Relaxed structures: Pnma Co2Si(100) on P42/nmc ZrO2(001)

1 cell of Co2Si(100) on 2 of ZrO2(001), with [010] along [100]; the film is strained by +3.0% and −1.7% in the plane and −0.1% along its normal. The learned potential PET-MAD placed the film on the substrate, for up to three pairs of terminations. DFT then relaxed up to 6 Å on each side of the interface, with the rest of the substrate held and the rest of the film rigid, and the same atoms of each slab alone.

The strained slab of Pnma Co2Si(100) alone (20 Co and 10 Si atoms), relaxed in r2SCAN+rVV10:
30
Lattice="3.5958 0 0 0 7.1917 0 0 0 24" pbc="T T F"
Co 0.513 1.562 6.517
Co 2.311 5.33 6.788
Si 2.311 0.44 7.346
Si 0.513 4.138 7.535
Co 2.311 2.812 7.608
Co 0.513 6.454 8.084
Co 0.513 1.656 8.771
Co 2.311 4.857 9.074
Co 2.312 0.125 9.726
Si 2.311 2.492 9.894
Si 0.513 6.067 10.319
Co 0.513 3.737 10.469
Co 0.514 1.236 11.101
Co 2.311 5.292 11.487
Co 2.311 2.805 12.13
Si 2.312 0.432 12.25
Si 0.514 4.035 12.738
Co 0.513 6.397 12.874
Co 0.513 1.649 13.486
Co 2.311 4.851 13.882
Co 2.31 0.096 14.526
Si 2.311 2.458 14.578
Co 0.512 3.695 15.175
Si 0.513 6.092 15.162
Co 0.512 1.289 15.915
Co 2.309 5.172 16.287
Co 2.311 2.81 16.793
Si 2.311 0.395 16.915
Si 0.513 4.106 17.394
Co 0.512 6.367 17.482

The interface (20 Co, 28 O, 10 Si and 14 Zr atoms), relaxed in r2SCAN+rVV10:
72
Lattice="3.5958 0 0 0 7.1917 0 0 0 43.2" pbc="T T F"
O 1.779 0.008 6.692
O 1.779 3.603 6.692
Zr 1.781 1.804 7.64
Zr 1.781 5.4 7.64
O 3.58 1.808 8.578
O 3.58 5.404 8.578
O 1.781 0.009 9.309
O 1.781 3.605 9.309
Zr 3.577 0.001 10.28
Zr 3.577 3.597 10.28
O 3.589 1.799 11.285
O 3.589 5.395 11.285
O 1.796 0 11.89
O 1.796 3.596 11.89
Zr 1.798 1.798 12.899
Zr 1.798 5.394 12.899
O 0 1.798 13.94
O 0 5.394 13.94
O 1.798 0 14.459
O 1.798 3.596 14.459
Zr 0 0 15.5
Zr 0 3.596 15.5
O 0 1.798 16.541
O 0 5.394 16.541
O 1.798 0 17.059
O 1.798 3.596 17.059
Zr 1.798 1.798 18.1
Zr 1.798 5.394 18.1
O 3.595 1.789 19.123
O 3.595 5.392 19.148
O 1.797 3.596 19.641
O 1.797 7.184 19.698
Zr 3.594 0.013 20.741
Zr 3.595 3.6 20.666
O 3.588 1.831 21.678
O 3.59 5.37 21.786
O 1.791 3.594 22.227
O 1.791 0.004 22.316
Zr 1.787 5.347 23.247
Zr 1.794 1.846 23.302
O 3.591 1.265 24.068
O 3.584 5.934 24.314
Co 3.581 4.247 25.278
Co 3.581 1.746 25.861
Si 3.581 6.538 25.997
Si 1.783 3.032 26.167
Co 1.783 5.242 26.696
Co 1.783 0.41 27.122
Co 3.581 3.619 27.6
Si 3.58 1.303 28.264
Co 3.58 6.113 28.286
Si 1.782 4.86 28.883
Co 1.782 2.514 28.952
Co 1.782 0.078 29.544
Co 3.58 4.059 29.991
Co 3.58 1.585 30.579
Si 3.581 6.427 30.711
Si 1.782 2.83 31.215
Co 1.782 5.203 31.334
Co 1.781 0.454 31.932
Co 3.58 3.662 32.359
Si 3.58 1.274 33.028
Co 3.581 6.102 32.995
Si 1.782 4.852 33.604
Co 1.781 2.489 33.656
Co 1.782 0.042 34.304
Co 3.579 3.97 34.791
Co 3.578 1.596 35.263
Si 3.581 6.482 35.62
Co 1.782 5.192 35.922
Si 1.781 2.854 35.953
Co 1.782 0.525 36.52

The strained slab of Pnma Co2Si(100) alone (20 Co and 10 Si atoms), relaxed in r2SCAN+rVV10:
30
Lattice="3.5958 0 0 0 7.1917 0 0 0 25.6" pbc="T T F"
Co 3.572 4.181 7.216
Co 3.572 1.624 7.834
Si 3.572 6.468 7.781
Si 1.774 2.902 8.106
Co 1.774 5.189 8.516
Co 1.774 0.356 8.956
Co 3.572 3.651 9.443
Si 3.572 1.273 10.128
Co 3.572 6.095 10.088
Si 1.774 4.871 10.731
Co 1.774 2.52 10.766
Co 1.774 0.056 11.366
Co 3.572 4.065 11.835
Co 3.571 1.592 12.408
Si 3.572 6.43 12.551
Si 1.774 2.833 13.055
Co 1.774 5.206 13.174
Co 1.773 0.457 13.771
Co 3.571 3.665 14.198
Co 3.572 6.105 14.835
Si 3.571 1.277 14.868
Si 1.774 4.855 15.443
Co 1.773 2.493 15.495
Co 1.774 0.045 16.143
Co 3.571 3.973 16.631
Co 3.57 1.599 17.102
Si 3.573 6.486 17.459
Si 1.773 2.858 17.793
Co 1.774 5.195 17.761
Co 1.773 0.529 18.359

The interface (20 Co, 28 O, 10 Si and 14 Zr atoms), relaxed in r2SCAN+rVV10:
72
Lattice="3.5958 0 0 0 7.1917 0 0 0 43.2" pbc="T T F"
O 1.779 0.008 6.702
O 1.779 3.603 6.702
Zr 1.781 1.804 7.65
Zr 1.781 5.4 7.65
O 3.58 1.808 8.587
O 3.58 5.404 8.587
O 1.781 0.009 9.319
O 1.781 3.605 9.319
Zr 3.577 0.001 10.289
Zr 3.577 3.597 10.289
O 3.589 1.799 11.295
O 3.589 5.395 11.295
O 1.796 0 11.899
O 1.796 3.596 11.899
Zr 1.798 1.798 12.909
Zr 1.798 5.394 12.909
O 0 1.798 13.95
O 0 5.394 13.95
O 1.798 0 14.468
O 1.798 3.596 14.468
Zr 0 0 15.509
Zr 0 3.596 15.509
O 0 1.798 16.55
O 0 5.394 16.55
O 1.798 0 17.069
O 1.798 3.596 17.069
Zr 1.798 1.798 18.11
Zr 1.798 5.394 18.11
O 0.002 1.767 19.132
O 0.003 5.391 19.157
O 1.805 3.585 19.632
O 1.8 7.173 19.73
Zr 0.002 0.025 20.735
Zr 0.006 3.631 20.693
O 0.041 1.808 21.692
O 0.02 5.431 21.79
O 1.838 3.695 22.161
O 1.82 0.052 22.436
Zr 1.865 1.957 23.286
Zr 1.756 5.411 23.278
O 0.063 2.858 23.931
O 3.496 5.893 24.347
Co 0.609 1.974 25.538
Si 0.603 6.934 25.6
Co 2.385 5.545 26.123
Si 2.377 3.158 26.196
Co 2.373 0.764 26.777
Co 0.576 3.998 27.21
Co 0.601 6.423 27.801
Si 0.588 1.604 27.947
Si 2.399 5.18 28.412
Co 2.388 2.828 28.573
Co 2.406 0.335 29.169
Co 0.605 4.394 29.597
Co 0.602 1.896 30.212
Si 0.605 6.74 30.335
Si 2.4 3.139 30.832
Co 2.4 5.512 30.951
Co 2.4 0.779 31.58
Co 0.602 3.936 31.958
Co 0.604 6.425 32.604
Si 0.602 1.581 32.727
Si 2.401 5.175 33.178
Co 2.399 2.812 33.353
Co 2.402 0.346 33.986
Co 0.603 4.352 34.304
Co 0.601 1.94 34.979
Co 2.399 5.502 35.491
Si 0.602 6.837 35.456
Si 2.399 3.117 35.713
Co 2.398 0.812 36.258
Co 0.6 4.253 36.558

The strained slab of Pnma Co2Si(100) alone (20 Co and 10 Si atoms), relaxed in r2SCAN+rVV10:
30
Lattice="3.5958 0 0 0 7.1917 0 0 0 24" pbc="T T F"
Co 0.671 1.899 6.522
Si 0.671 6.838 6.589
Si 2.469 3.117 7.051
Co 2.469 5.527 7.209
Co 2.469 0.699 7.709
Co 0.671 4.01 8.071
Si 0.671 1.635 8.825
Co 0.671 6.433 8.815
Si 2.469 5.193 9.413
Co 2.469 2.842 9.477
Co 2.469 0.37 10.103
Co 0.671 4.385 10.51
Co 0.671 1.911 11.116
Si 0.671 6.76 11.273
Si 2.469 3.152 11.756
Co 2.469 5.525 11.875
Co 2.469 0.792 12.504
Co 0.67 3.949 12.882
Co 0.672 6.438 13.528
Si 0.671 1.594 13.65
Si 2.47 5.188 14.101
Co 2.468 2.825 14.277
Co 2.47 0.359 14.91
Co 0.671 4.365 15.228
Co 0.669 1.953 15.903
Co 2.468 5.515 16.415
Si 0.671 6.85 16.38
Si 2.467 3.13 16.637
Co 2.467 0.825 17.181
Co 0.669 4.266 17.482
